Relaxed point defects in YAl3O6 (C2/c)

Each is one defect in a periodic cell, named by the atoms that it adds and removes. Nearby atoms may have rearranged, and its site needn't be the most stable one. Unless it was free, the lattice is the bulk crystal's, which may come from another functional.

One Y vacancy (Al24O48Y7, charge -3), relaxed in r2SCAN:
79
Lattice="-7.8533 0 -6.0868 1.9041 -8.5236 -4.8953 -1.9041 -8.5236 4.8953" pbc="T T T"
O -5.548 -8.939 -8.059
O -6.16 -12.036 -7.828
Al -7.304 -5.019 -7.36
O -5.761 -6.022 -7.333
Al -4.551 -11.962 -7.136
Al -5.355 -7.629 -6.934
Al -2.497 -9.298 -6.717
O -3.854 -10.549 -6.385
O -3.725 -7.807 -6.201
O -4.308 -13.109 -5.805
O -6.548 -8.172 -5.763
O -4.213 -4.453 -5.743
O -7.107 -13.411 -5.44
O 0.553 -8.939 -5.375
O -7.108 -4.997 -5.336
O -6.934 -10.778 -5.186
O -6.928 -2.341 -5.126
O -2.192 -9.296 -4.78
Al -5.569 -13.693 -4.7
Al -5.466 -5.154 -4.748
O -2.041 -6.59 -4.576
Al -6.298 -9.339 -4.479
Al -6.367 -0.839 -4.428
Y -3.443 -11.263 -4.269
Al -3.428 -7.802 -4.281
Y -3.455 -2.739 -4.271
Al -0.532 -9.362 -4.111
O -4.857 -15.115 -3.962
O -4.819 -6.578 -3.978
O -4.68 -9.273 -3.767
Al -1.329 -5.168 -3.839
O -4.706 -0.772 -3.759
O -5.253 -12.545 -3.375
O 0.028 -10.864 -3.412
O -7.482 -8.746 -3.363
O -5.247 -4.046 -3.356
O 0.208 -4.884 -3.097
O -8.014 -11.951 -2.914
O -2.686 -12.977 -2.796
O -0.393 -8.397 -2.698
O -7.938 -6.22 -2.693
O -2.592 -4.586 -2.734
Y -9.262 -10.052 -2.373
O -3.174 -16.329 -2.339
O -3.163 -7.761 -2.326
Al -6.412 -11.927 -2.239
O -3.046 -2.026 -2.156
O -3.029 -10.468 -2.112
Al -7.28 -7.666 -1.988
Y -4.402 -14.365 -1.822
Al -4.401 -9.253 -1.822
Y -4.403 -5.8 -1.821
Al -1.522 -7.666 -1.657
Al -1.544 -16.153 -1.605
O -5.774 -10.468 -1.533
Al -2.391 -11.926 -1.406
Al -2.349 -3.438 -1.403
Y 0.455 -10.052 -1.272
O -5.639 -7.762 -1.319
O -1.139 -14.545 -1.205
Al 0.404 -13.543 -1.177
O -0.866 -6.22 -0.951
O -8.408 -8.399 -0.947
O -0.791 -11.952 -0.728
O -0.741 -3.512 -0.711
O -3.55 -12.545 -0.27
O -1.322 -8.746 -0.281
O -3.557 -4.045 -0.288
O -4.123 -9.273 0.123
O -3.983 -6.578 0.336
Al -5.374 -7.802 0.636
Al -2.505 -9.341 0.835
Al -3.337 -5.152 1.103
Al -0.474 -12.05 1.221
Y -0.475 -6.952 1.222
Al -0.476 -3.541 1.221
O -1.867 -10.778 1.543
O -1.694 -4.997 1.693
O -2.256 -8.171 2.118

One Y vacancy (Al24O48Y7, charge -2, atomic moments summing to 0.8 μB), loosely relaxed in r2SCAN:
79
Lattice="-7.8533 0 -6.0868 1.9041 -8.5236 -4.8953 -1.9041 -8.5236 4.8953" pbc="T T T"
O -5.555 -8.947 -8.079
O -6.153 -12.043 -7.83
O -5.838 -6.055 -7.402
Al -7.389 -13.514 -7.268
Al -4.543 -11.944 -7.129
Al -5.352 -7.659 -6.946
Al -2.498 -9.287 -6.717
O -3.861 -10.529 -6.378
O -3.731 -7.786 -6.206
O -4.298 -13.099 -5.808
O -6.543 -8.175 -5.771
O -4.248 -4.488 -5.775
O -7.096 -13.402 -5.429
O 0.56 -8.948 -5.356
O -7.099 -5.021 -5.361
O -6.929 -10.786 -5.189
O -6.921 -2.353 -5.128
Y -8.328 -6.979 -4.865
O -2.194 -9.286 -4.784
Al -5.54 -13.686 -4.7
Al -5.469 -5.139 -4.711
O -2.036 -6.59 -4.581
Al -6.29 -9.341 -4.481
Al -6.358 -0.843 -4.437
Y -3.439 -11.251 -4.268
Al -3.429 -7.799 -4.277
Y -3.458 -2.727 -4.27
Al -0.541 -9.368 -4.103
O -4.864 -15.114 -3.957
O -4.824 -6.576 -3.974
O -4.679 -9.27 -3.766
Al -1.359 -5.162 -3.838
O -4.705 -0.762 -3.755
O -5.244 -12.543 -3.371
O 0.022 -10.877 -3.41
O -7.483 -8.748 -3.373
O -5.243 -4.023 -3.352
O 0.196 -4.877 -3.108
O -8.02 -11.967 -2.92
O -2.651 -13.012 -2.764
O -0.395 -8.404 -2.691
O -7.913 -6.215 -2.695
O -2.602 -4.576 -2.731
Y -9.25 -10.049 -2.37
O -3.168 -16.309 -2.333
O -3.166 -7.761 -2.327
Al -6.414 -11.92 -2.246
O -3.04 -2.005 -2.161
O -3.026 -10.471 -2.115
Al -7.272 -7.672 -1.992
Y -4.401 -14.355 -1.822
Al -4.401 -9.252 -1.822
Y -4.403 -5.805 -1.821
Al -1.53 -7.673 -1.653
Al -1.547 -16.184 -1.594
O -5.778 -10.471 -1.529
Al -2.389 -11.92 -1.398
Al -2.358 -3.419 -1.409
Y 0.444 -10.05 -1.275
O -5.637 -7.762 -1.318
Al 0.489 -4.989 -1.27
O -1.061 -14.58 -1.137
O -8.406 -8.405 -0.956
O -0.891 -6.216 -0.95
O -0.784 -11.97 -0.722
O -0.747 -3.52 -0.709
O -3.559 -12.544 -0.273
O -1.32 -8.747 -0.271
O -3.561 -4.023 -0.292
O -4.124 -9.271 0.122
O -3.978 -6.575 0.331
Al -5.374 -7.799 0.632
Al -2.513 -9.342 0.836
Al -3.334 -5.139 1.067
Al -0.476 -12.033 1.222
Al -0.475 -3.531 1.222
O -1.873 -10.785 1.546
O -1.704 -5.022 1.718
O -2.26 -8.174 2.126

One Al vacancy (Al23O48Y8, charge -3), loosely relaxed in r2SCAN:
79
Lattice="-7.8533 0 -6.0868 1.9041 -8.5236 -4.8953 -1.9041 -8.5236 4.8953" pbc="T T T"
O -5.583 -8.801 -8.2
O -6.117 -12.099 -7.88
O -5.896 -6.188 -7.601
Y -7.379 -10.201 -7.267
Al -7.338 -4.99 -7.335
Al -4.579 -11.862 -7.074
Al -5.351 -7.66 -6.89
Al -2.501 -9.223 -6.718
O -3.816 -10.44 -6.438
O -3.733 -7.757 -6.194
O -4.253 -13.019 -5.772
O -6.551 -8.152 -5.731
O -4.24 -4.496 -5.742
O -6.968 -13.811 -5.525
O -6.255 -10.811 -5.443
O -7.077 -5.04 -5.363
O 0.583 -8.805 -5.235
O -6.955 -2.328 -5.129
O -2.206 -9.239 -4.754
Al -5.496 -13.628 -4.69
Al -5.477 -5.081 -4.656
O -2.069 -6.541 -4.598
Al -6.209 -9.377 -4.51
Al -6.324 -0.868 -4.457
Y -3.515 -11.197 -4.306
Al -3.421 -7.744 -4.246
Y -3.384 -2.673 -4.235
Al -0.58 -9.394 -4.081
O -4.83 -15.064 -3.944
O -4.808 -6.521 -3.94
Al -1.401 -5.105 -3.853
O -4.698 -0.714 -3.786
O -4.647 -9.187 -3.725
Y 1.428 -6.884 -3.672
O 0.051 -10.853 -3.407
O -7.472 -8.932 -3.367
O -5.267 -12.529 -3.325
O -5.261 -3.95 -3.322
O 0.068 -5.284 -3.014
O -2.659 -13.019 -2.801
O -7.868 -6.287 -2.819
O -2.645 -4.497 -2.772
O -8.088 -12.019 -2.692
O -0.352 -8.314 -2.719
O -3.166 -16.282 -2.347
O -3.139 -7.736 -2.301
Al -6.452 -11.914 -2.2
O -3.032 -10.462 -2.141
Al -7.279 -7.725 -2.054
O -3.098 -1.919 -2.103
Y -4.401 -14.299 -1.824
Al -4.402 -9.227 -1.822
Y -4.399 -5.746 -1.82
Al -1.55 -16.185 -1.648
Al -1.527 -7.728 -1.586
O -5.773 -10.461 -1.505
Al -2.315 -3.334 -1.476
Al -2.351 -11.914 -1.448
O -5.666 -7.736 -1.342
Al 0.439 -13.514 -1.202
O -0.717 -12.021 -0.951
O -1.003 -14.714 -0.938
O -8.456 -8.314 -0.925
O -0.937 -6.29 -0.824
O -0.783 -3.578 -0.66
O -3.535 -12.529 -0.322
O -1.336 -8.938 -0.274
O -3.539 -3.949 -0.329
O -4.159 -9.188 0.081
O -3.994 -6.522 0.297
Al -5.383 -7.743 0.601
Al -2.6 -9.38 0.87
Al -3.324 -5.077 1.007
Y -0.476 -6.982 1.221
Al -0.477 -3.567 1.221
O -1.726 -5.039 1.72
O -2.57 -10.811 1.811
O -2.253 -8.154 2.089
Y -1.427 -10.201 3.63

One Al vacancy (Al23O48Y8, charge -2, atomic moments summing to 0.9 μB), loosely relaxed in r2SCAN:
79
Lattice="-7.8533 0 -6.0868 1.9041 -8.5236 -4.8953 -1.9041 -8.5236 4.8953" pbc="T T T"
O -5.568 -8.789 -8.211
O -6.131 -12.107 -7.891
O -5.899 -6.172 -7.604
Al -7.344 -4.988 -7.331
Al -4.626 -11.87 -7.031
Al -5.362 -7.645 -6.899
Al -2.499 -9.119 -6.718
O -3.705 -10.468 -6.47
O -3.747 -7.758 -6.198
O -4.232 -13.025 -5.751
O -6.57 -8.191 -5.768
O -4.255 -4.485 -5.734
O -5.98 -10.796 -5.569
O -6.957 -13.794 -5.527
O -7.079 -5.046 -5.369
O 0.571 -8.789 -5.223
O -6.954 -2.324 -5.123
Y -8.327 -6.993 -4.863
O -2.207 -9.22 -4.756
Al -5.485 -13.638 -4.685
O -2.072 -6.544 -4.612
Al -5.49 -5.08 -4.64
Al -6.159 -9.384 -4.543
Al -6.311 -0.858 -4.465
Y -3.481 -11.215 -4.266
Y -3.419 -2.692 -4.274
Al -3.42 -7.74 -4.231
Al -0.59 -9.382 -4.075
O -4.828 -15.066 -3.927
O -4.816 -6.529 -3.948
Al -1.416 -5.115 -3.855
O -4.693 -0.696 -3.784
O -4.628 -9.194 -3.725
Y 1.429 -6.862 -3.675
O 0.052 -10.848 -3.415
O -7.444 -8.979 -3.402
O -5.276 -12.519 -3.329
O -5.295 -3.947 -3.304
O 0.056 -5.269 -3.012
O -2.646 -13.008 -2.806
O -7.863 -6.304 -2.827
O -2.669 -4.504 -2.789
O -8.099 -11.991 -2.725
O -0.355 -8.336 -2.686
Y -9.28 -10.179 -2.392
O -3.154 -16.282 -2.342
O -3.141 -7.737 -2.297
Al -6.466 -11.912 -2.204
O -3.025 -10.461 -2.135
Al -7.261 -7.749 -2.085
O -3.197 -1.945 -2.071
Y -4.402 -14.275 -1.822
Al -4.402 -9.227 -1.822
Y -4.404 -5.742 -1.823
Al -1.539 -16.169 -1.64
Al -1.543 -7.751 -1.56
O -5.779 -10.461 -1.51
Al -2.274 -3.346 -1.51
Al -2.339 -11.912 -1.44
Y 0.473 -10.18 -1.251
O -5.664 -7.737 -1.347
Al 0.444 -13.511 -1.207
O -8.449 -8.336 -0.959
O -1.001 -14.695 -0.936
O -0.707 -11.992 -0.918
O -0.942 -6.307 -0.817
O -0.77 -3.584 -0.649
O -3.529 -12.519 -0.315
O -3.51 -3.948 -0.342
O -1.363 -8.978 -0.239
O -4.177 -9.193 0.08
O -3.987 -6.529 0.303
Al -5.385 -7.739 0.586
Al -2.648 -9.386 0.901
Al -3.314 -5.078 0.996
Al -0.477 -3.583 1.221
O -1.725 -5.046 1.725
O -2.828 -10.798 1.928
O -2.235 -8.191 2.124

One interstitial O atom (Al24O49Y8, charge -2), loosely relaxed in r2SCAN:
81
Lattice="-7.8533 0 -6.0868 1.9041 -8.5236 -4.8953 -1.9041 -8.5236 4.8953" pbc="T T T"
O -5.574 -8.777 -8.287
O -6.037 -11.912 -7.885
O -5.939 -6.193 -7.666
Al -7.237 -13.389 -7.558
Al -7.335 -4.959 -7.337
Al -4.442 -11.933 -7.167
Al -5.349 -7.654 -6.948
Al -2.46 -9.277 -6.745
O -3.822 -10.509 -6.411
O -3.761 -7.821 -6.238
O -4.234 -13.096 -5.857
O -6.56 -8.257 -5.85
O -4.245 -4.584 -5.851
O -7.064 -13.565 -5.508
O -6.999 -4.954 -5.477
O -6.822 -2.209 -5.284
O -6.911 -10.82 -5.24
O 0.731 -8.738 -5.235
Al -8.213 -3.353 -4.999
Al -8.275 -12.069 -4.921
O -2.173 -9.243 -4.812
Al -5.447 -13.667 -4.731
Al -5.447 -5.172 -4.714
Al -6.304 -9.362 -4.503
O -2.518 -6.444 -4.488
Al -6.247 -0.758 -4.532
Y -3.355 -11.284 -4.285
Al -3.589 -7.816 -4.276
Y -3.38 -2.783 -4.266
Al -0.538 -9.274 -4.167
O -4.801 -15.09 -3.962
Al -1.284 -5.288 -3.992
O -5.066 -6.678 -3.929
O -4.685 -9.321 -3.785
O -4.659 -0.766 -3.783
Y 1.402 -6.912 -3.7
O -5.214 -12.487 -3.444
O 0.139 -10.681 -3.422
O -7.468 -8.741 -3.361
O -5.158 -4.02 -3.397
O 0.251 -4.952 -3.1
O -7.964 -11.989 -2.994
O -2.616 -13.013 -2.783
O -0.369 -8.177 -2.794
O -7.736 -6.094 -2.821
O -2.479 -4.563 -2.752
O -3.151 -16.342 -2.372
Al -6.376 -11.948 -2.263
O -3.186 -7.808 -2.324
O -0.567 -14.67 -2.137
O -2.956 -10.474 -2.136
Al -7.174 -7.57 -2.074
O -2.991 -2.002 -2.13
Y -4.305 -14.4 -1.753
Al -4.38 -9.29 -1.822
Y -4.292 -5.808 -1.819
Al -1.56 -7.63 -1.659
Al -1.557 -16.03 -1.6
O -5.744 -10.51 -1.526
Al -2.352 -11.941 -1.416
Al -2.319 -3.447 -1.408
Y 0.487 -10.022 -1.283
O -5.602 -7.771 -1.306
O -8.38 -8.084 -0.912
O -0.91 -6.185 -0.933
O -0.691 -12.072 -0.833
O -0.67 -3.41 -0.805
O -2.103 -14.863 -0.251
O -3.547 -12.514 -0.299
O -1.31 -8.76 -0.343
O -3.496 -4.062 -0.262
O -4.104 -9.313 0.085
O -3.873 -6.594 0.311
Al -5.307 -7.79 0.618
Al -2.49 -9.424 0.752
Y -0.613 -6.878 1.247
Al -3.186 -5.202 1.196
O -1.8 -10.878 1.377
O -1.478 -4.69 1.451
O -2.323 -8.454 2.166
Y -1.402 -10.024 3.538

One interstitial O atom (Al24O49Y8, charge -1, atomic moments summing to 0.9 μB), loosely relaxed in r2SCAN:
81
Lattice="-7.8533 0 -6.0868 1.9041 -8.5236 -4.8953 -1.9041 -8.5236 4.8953" pbc="T T T"
O -5.583 -8.785 -8.294
O -6.061 -11.966 -7.882
O -5.947 -6.185 -7.697
Al -7.178 -13.438 -7.379
Al -7.339 -4.97 -7.37
Al -4.446 -11.927 -7.181
Al -5.336 -7.639 -6.983
Al -2.463 -9.255 -6.786
O -3.837 -10.481 -6.45
O -3.737 -7.797 -6.27
O -6.533 -8.234 -5.853
O -4.259 -4.564 -5.857
O -4.205 -13.046 -5.837
O -7.052 -4.981 -5.458
O -7.001 -13.481 -5.418
O 0.666 -8.817 -5.276
O -6.901 -10.797 -5.238
O -6.882 -2.271 -5.241
Al -8.277 -12.021 -4.901
Y -8.313 -6.936 -4.886
Al -8.277 -3.469 -4.949
O -2.185 -9.224 -4.835
Al -5.402 -13.639 -4.706
Al -5.461 -5.155 -4.735
Al -6.289 -9.352 -4.508
O -2.511 -6.415 -4.471
Al -6.268 -0.817 -4.518
Y -3.384 -11.242 -4.317
Al -3.564 -7.84 -4.308
Y -3.398 -2.738 -4.301
Al -0.56 -9.347 -4.159
O -4.793 -15.093 -3.992
O -5.018 -6.666 -3.989
Al -1.332 -5.186 -3.98
O -4.675 -9.313 -3.806
Y 1.429 -6.901 -3.798
O -4.664 -0.767 -3.81
O -5.154 -12.491 -3.396
O 0.067 -10.793 -3.415
O -7.472 -8.735 -3.385
O -5.166 -4.021 -3.408
O 0.248 -4.945 -3.168
O -7.976 -11.986 -2.982
O -2.534 -13.08 -2.76
O -0.349 -8.2 -2.837
O -7.638 -6.094 -2.802
O -2.505 -4.516 -2.776
Y -9.241 -10.015 -2.489
O -3.132 -16.33 -2.434
O -3.171 -7.812 -2.355
Al -6.372 -11.937 -2.275
O -2.951 -10.484 -2.188
O -2.978 -1.952 -2.172
Al -7.179 -7.601 -2.059
Y -4.327 -5.817 -1.907
Y -4.315 -14.374 -1.805
Al -4.364 -9.284 -1.842
Al -1.541 -7.647 -1.692
Al -1.557 -16.092 -1.619
O -5.757 -10.484 -1.55
Al -2.311 -3.387 -1.461
Al -2.326 -11.929 -1.441
Y 0.499 -10.036 -1.285
O -5.589 -7.773 -1.334
O -0.398 -14.848 -1.127
O -0.901 -6.198 -0.962
O -8.384 -8.189 -0.936
O -0.7 -12.049 -0.765
O -0.702 -3.462 -0.766
O -1.282 -8.787 -0.376
O -2.404 -14.906 -0.345
O -3.55 -12.46 -0.323
O -3.507 -3.966 -0.326
O -4.085 -9.291 0.062
O -3.888 -6.555 0.253
Al -5.304 -7.781 0.577
Al -2.478 -9.362 0.761
Al -3.247 -5.109 0.989
O -1.811 -10.799 1.471
O -1.617 -4.942 1.651
O -2.282 -8.232 2.076

One interstitial Y atom (Al24O48Y9, charge +3), loosely relaxed in r2SCAN:
81
Lattice="-7.8533 0 -6.0868 1.9041 -8.5236 -4.8953 -1.9041 -8.5236 4.8953" pbc="T T T"
Y -6.361 -6.926 -9.687
O -5.646 -8.773 -8.205
O -6.074 -12.042 -7.778
O -5.963 -6.228 -7.502
Al -7.352 -5.047 -7.287
Al -7.279 -13.604 -7.223
Al -4.437 -11.93 -7.187
Y -7.22 -10.105 -7.156
Al -5.303 -7.697 -6.849
Al -2.482 -9.277 -6.746
O -3.913 -10.454 -6.476
O -3.67 -7.812 -6.253
O -4.175 -4.542 -5.864
O -4.245 -13.019 -5.827
O -6.475 -8.414 -5.744
O -7.12 -13.49 -5.363
O -7.068 -5.023 -5.365
O -6.898 -10.927 -5.057
O -6.813 -2.377 -5.088
Al -5.462 -13.684 -4.755
Al -8.342 -12.051 -4.772
O -2.186 -9.285 -4.825
Y -7.933 -7.062 -4.761
Al -5.399 -5.148 -4.832
Al -8.137 -3.556 -4.789
O -1.504 -12.151 -4.716
O -2.19 -6.476 -4.565
Y -3.597 -2.634 -4.379
Al -6.352 -0.851 -4.391
Y -3.556 -11.246 -4.329
Al -6.28 -9.479 -4.335
Al -3.433 -7.828 -4.344
Al -0.531 -9.355 -4.24
O -5.009 -6.712 -4.182
O -5.104 -15.235 -4.063
O -4.641 -9.302 -3.768
O -4.721 -0.755 -3.787
Al -1.579 -5.168 -3.601
O -5.161 -12.623 -3.393
O -5.19 -4.104 -3.418
O 0.078 -10.771 -3.275
O -7.575 -8.823 -3.339
O 0.13 -5.011 -3.077
O -0.323 -8.117 -3.029
Al -1.039 -12.156 -2.921
O -8.047 -12.105 -2.891
O -7.727 -6.226 -2.616
O -2.543 -13.054 -2.457
O -3.133 -16.317 -2.422
Al -6.38 -12.007 -2.328
Y -9.225 -10.203 -2.338
O -3.172 -7.786 -2.345
O -2.679 -4.885 -2.174
O -3.111 -2.066 -2.23
O -3.001 -10.554 -2.138
Y -4.801 -6.014 -2.068
Y -4.349 -14.416 -1.933
Al -4.385 -9.3 -1.856
Al -7.356 -7.782 -1.927
Al -1.472 -16.162 -1.793
Al -1.481 -7.828 -1.787
O -5.813 -10.514 -1.663
O -5.733 -7.969 -1.396
Al -2.439 -3.333 -1.308
Al -2.596 -11.893 -1.091
O -0.765 -14.855 -0.882
O -0.795 -11.992 -0.889
O -8.591 -8.376 -0.9
O -0.815 -6.441 -0.844
O -1.319 -0.493 -0.656
O -0.791 -3.597 -0.618
O -1.261 -9.021 -0.53
O -4.108 -9.287 0.056
O -4.49 -6.485 0.089
O -3.654 -12.344 0.168
Y -2.649 -5.79 0.182
Al -5.509 -7.855 0.556
Al -2.457 -9.329 0.712
O -1.796 -10.714 1.569
O -2.283 -7.803 1.672
O -1.62 -4.865 1.883

One interstitial Y atom (Al24O48Y9, charge +4, atomic moments summing to 0.9 μB), loosely relaxed in r2SCAN:
81
Lattice="-7.8533 0 -6.0868 1.9041 -8.5236 -4.8953 -1.9041 -8.5236 4.8953" pbc="T T T"
Y -6.424 -6.965 -9.75
O -5.627 -8.802 -8.218
O -6.07 -12.049 -7.824
O -5.948 -6.248 -7.582
Al -7.334 -5.056 -7.314
Al -7.27 -13.606 -7.25
Al -4.452 -11.893 -7.18
Y -7.242 -10.098 -7.21
Al -5.305 -7.705 -6.879
Al -2.491 -9.272 -6.711
O -3.908 -10.441 -6.438
O -3.673 -7.777 -6.257
O -4.167 -4.563 -5.854
O -4.255 -12.994 -5.832
O -6.469 -8.402 -5.762
O 0.617 -8.944 -5.48
O -7.126 -13.514 -5.378
O -7.046 -5.047 -5.405
O -6.906 -10.938 -5.105
O -6.822 -2.38 -5.146
Al -5.482 -13.598 -4.759
Al -8.326 -12.068 -4.759
O -2.198 -9.284 -4.799
Y -7.956 -7.07 -4.781
Al -5.4 -5.142 -4.825
Al -8.114 -3.586 -4.836
O -1.494 -12.234 -4.75
O -2.158 -6.531 -4.523
Al -6.278 -9.491 -4.379
Al -6.352 -0.882 -4.418
Y -3.524 -11.247 -4.272
Al -3.456 -7.832 -4.335
Y -3.564 -2.675 -4.334
Al -0.543 -9.369 -4.232
O -5 -6.696 -4.154
O -4.917 -15.154 -4.085
O -4.735 -0.763 -3.767
O -4.657 -9.289 -3.747
Al -1.571 -5.185 -3.595
O -5.179 -12.589 -3.376
O -7.568 -8.848 -3.353
O -5.214 -4.078 -3.422
O 0.076 -10.802 -3.328
O 0.13 -5.025 -3.086
Al -0.994 -12.194 -2.961
O -0.321 -8.193 -2.964
O -8.031 -12.105 -2.899
O -7.716 -6.237 -2.64
O -2.556 -12.967 -2.519
O -3.14 -16.329 -2.389
Y -9.236 -10.204 -2.357
Al -6.381 -11.987 -2.283
O -3.203 -7.724 -2.237
O -2.704 -4.865 -2.217
O -3.08 -2.037 -2.195
O -3.031 -10.481 -2.075
Y -4.838 -5.976 -2.083
Al -7.335 -7.797 -1.954
Al -1.48 -16.161 -1.784
Y -4.288 -14.367 -1.826
Al -4.414 -9.281 -1.832
Al -1.495 -7.84 -1.765
O -5.816 -10.509 -1.582
O -5.723 -7.954 -1.368
Al -2.43 -3.349 -1.312
Al -2.57 -11.856 -1.113
O -0.776 -12.008 -0.972
O -0.798 -14.812 -0.924
O -8.548 -8.325 -0.87
O -0.843 -6.425 -0.847
O -0.779 -3.599 -0.649
O -1.248 -8.999 -0.481
O -3.649 -12.433 0.086
O -4.119 -9.253 0.109
O -4.673 -6.396 0.243
Y -2.704 -5.85 0.165
Al -5.462 -7.97 0.596
Al -2.453 -9.346 0.726
O -1.814 -10.758 1.546
O -2.317 -7.809 1.671
O -1.608 -4.922 1.81

One interstitial Y atom (Al24O48Y9, charge +2, atomic moments summing to 0.9 μB), loosely relaxed in r2SCAN:
81
Lattice="-7.8533 0 -6.0868 1.9041 -8.5236 -4.8953 -1.9041 -8.5236 4.8953" pbc="T T T"
Y -6.385 -6.958 -9.731
O -5.616 -8.79 -8.227
O -6.068 -12.02 -7.804
O -5.904 -6.208 -7.591
Al -7.308 -5.045 -7.342
Al -7.268 -13.608 -7.248
Y -7.256 -10.079 -7.218
Al -4.464 -11.91 -7.137
Al -5.293 -7.68 -6.895
Al -2.506 -9.259 -6.708
O -3.912 -10.448 -6.418
O -3.689 -7.79 -6.213
O -4.27 -13.004 -5.778
O -6.472 -8.371 -5.791
O -4.211 -4.558 -5.83
O 0.578 -8.995 -5.465
O -7.105 -13.497 -5.387
O -7.048 -5.037 -5.401
O -6.84 -2.357 -5.158
O -6.908 -10.901 -5.126
O -1.507 -12.184 -4.761
Al -8.321 -12.065 -4.821
O -2.211 -9.287 -4.785
Y -8.064 -7.048 -4.803
Al -5.415 -5.159 -4.764
Al -8.12 -3.572 -4.824
Al -5.48 -13.682 -4.705
O -2.104 -6.533 -4.544
Al -6.286 -9.445 -4.401
Al -6.342 -0.857 -4.442
Y -3.544 -11.244 -4.263
Al -3.438 -7.808 -4.296
Y -3.577 -2.667 -4.324
Al -0.56 -9.419 -4.223
O -4.929 -6.677 -4.092
O -5.08 -15.212 -3.995
O -4.736 -0.762 -3.767
O -4.676 -9.294 -3.736
Al -1.534 -5.167 -3.634
O -5.198 -12.595 -3.358
O -7.567 -8.858 -3.355
O -5.228 -4.073 -3.38
O 0.07 -10.832 -3.3
O 0.176 -5.003 -3.148
Al -1.021 -12.236 -2.995
O -0.275 -8.255 -2.971
O -8.041 -12.082 -2.921
O -7.724 -6.214 -2.622
O -2.572 -12.973 -2.498
O -3.172 -16.316 -2.361
Y -9.26 -10.165 -2.413
Al -6.406 -11.99 -2.271
O -3.166 -7.752 -2.3
O -2.659 -4.808 -2.286
O -3.097 -2.016 -2.196
O -3.027 -10.479 -2.088
Al -7.341 -7.781 -1.983
Y -4.777 -5.967 -1.961
Y -4.345 -14.382 -1.873
Al -4.426 -9.282 -1.815
Al -1.466 -7.835 -1.818
Al -1.51 -16.187 -1.745
O -5.825 -10.517 -1.58
O -5.743 -7.949 -1.368
Al -2.44 -3.329 -1.326
Al -2.58 -11.847 -1.112
O -0.727 -6.415 -1.045
O -0.799 -14.829 -0.903
O -0.796 -12 -0.91
O -8.57 -8.342 -0.922
O -0.794 -3.601 -0.648
O -1.278 -8.928 -0.463
O -3.67 -12.409 0.073
O -4.134 -9.306 0.093
Y -2.559 -5.843 0.051
O -4.436 -6.538 0.188
Al -5.514 -7.856 0.605
Al -2.486 -9.365 0.733
O -1.817 -10.791 1.502
O -2.293 -8.016 1.851
O -1.611 -4.898 1.855

One interstitial Al atom (Al25O48Y8, charge +3), loosely relaxed in r2SCAN:
81
Lattice="-7.8533 0 -6.0868 1.9041 -8.5236 -4.8953 -1.9041 -8.5236 4.8953" pbc="T T T"
Y -6.329 -7.064 -9.706
O -5.671 -9.174 -8.443
O -6.16 -12.046 -7.852
O -5.651 -6.592 -7.604
Al -7.383 -13.564 -7.27
Al -4.63 -11.697 -7.027
Al -5.011 -8.43 -7.028
Al -2.322 -9.276 -6.734
O -4.136 -10.069 -6.471
O -3.847 -7.515 -6.038
O -6.349 -8.218 -5.798
Al -5.408 -6.43 -5.817
O -4.469 -4.601 -5.817
O -4.317 -12.827 -5.735
O -6.94 -5.343 -5.585
O -7.089 -13.548 -5.351
O -6.904 -10.833 -5.218
O 0.614 -8.829 -5.211
O -6.704 -2.762 -5.102
Al -8.307 -12.084 -4.888
O -2.235 -9.272 -4.832
Al -5.474 -13.589 -4.658
Al -5.797 -4.401 -4.604
Al -6.203 -1.12 -4.573
Al -6.278 -9.398 -4.46
O -2.03 -6.605 -4.548
Al -3.393 -7.78 -4.207
Y -3.289 -2.693 -4.227
Y -3.428 -11.219 -4.144
Al -0.622 -9.331 -4.106
O -4.795 -15.044 -3.997
O -5.071 -6.301 -4.027
Al -1.404 -5.169 -3.826
O -4.686 -9.237 -3.711
O -4.706 -0.728 -3.703
O -0.1 -10.818 -3.364
O -7.52 -8.792 -3.411
O -5.23 -12.492 -3.286
O -5.178 -3.691 -3.157
O 0.218 -5.074 -3.125
O -8.08 -12.077 -2.955
O -0.375 -8.233 -2.757
O -2.606 -13.017 -2.729
O -7.923 -6.247 -2.688
O -2.606 -4.533 -2.719
O -3.182 -16.286 -2.304
O -3.212 -7.708 -2.349
Al -6.473 -11.91 -2.227
O -2.922 -1.952 -2.107
O -3.019 -10.45 -2.039
Al -7.269 -7.716 -2.024
Y -4.503 -5.73 -1.858
Y -4.347 -14.302 -1.836
Al -4.451 -9.227 -1.789
Al -1.59 -7.607 -1.66
Al -1.55 -16.183 -1.615
Al -2.384 -11.934 -1.361
O -5.879 -10.474 -1.436
Al -2.388 -3.433 -1.367
O -5.657 -7.759 -1.325
Al 0.335 -4.942 -1.269
Y 0.3 -10.081 -1.239
O -8.425 -8.498 -0.957
O -0.925 -14.748 -0.888
O -0.974 -6.165 -0.936
O -0.761 -12.061 -0.708
O -0.773 -3.494 -0.632
O -3.592 -12.574 -0.282
O -1.306 -8.722 -0.304
O -3.614 -3.957 -0.27
O -4.144 -9.245 0.124
O -3.948 -6.563 0.296
Al -5.355 -7.736 0.6
Al -2.517 -9.368 0.768
Al -3.342 -5.121 1.03
Y -0.552 -7.001 1.241
Al -0.689 -3.47 1.281
O -1.895 -10.857 1.453
O -1.7 -5.013 1.71
O -2.288 -8.292 2.143
Y -1.471 -10.071 3.539
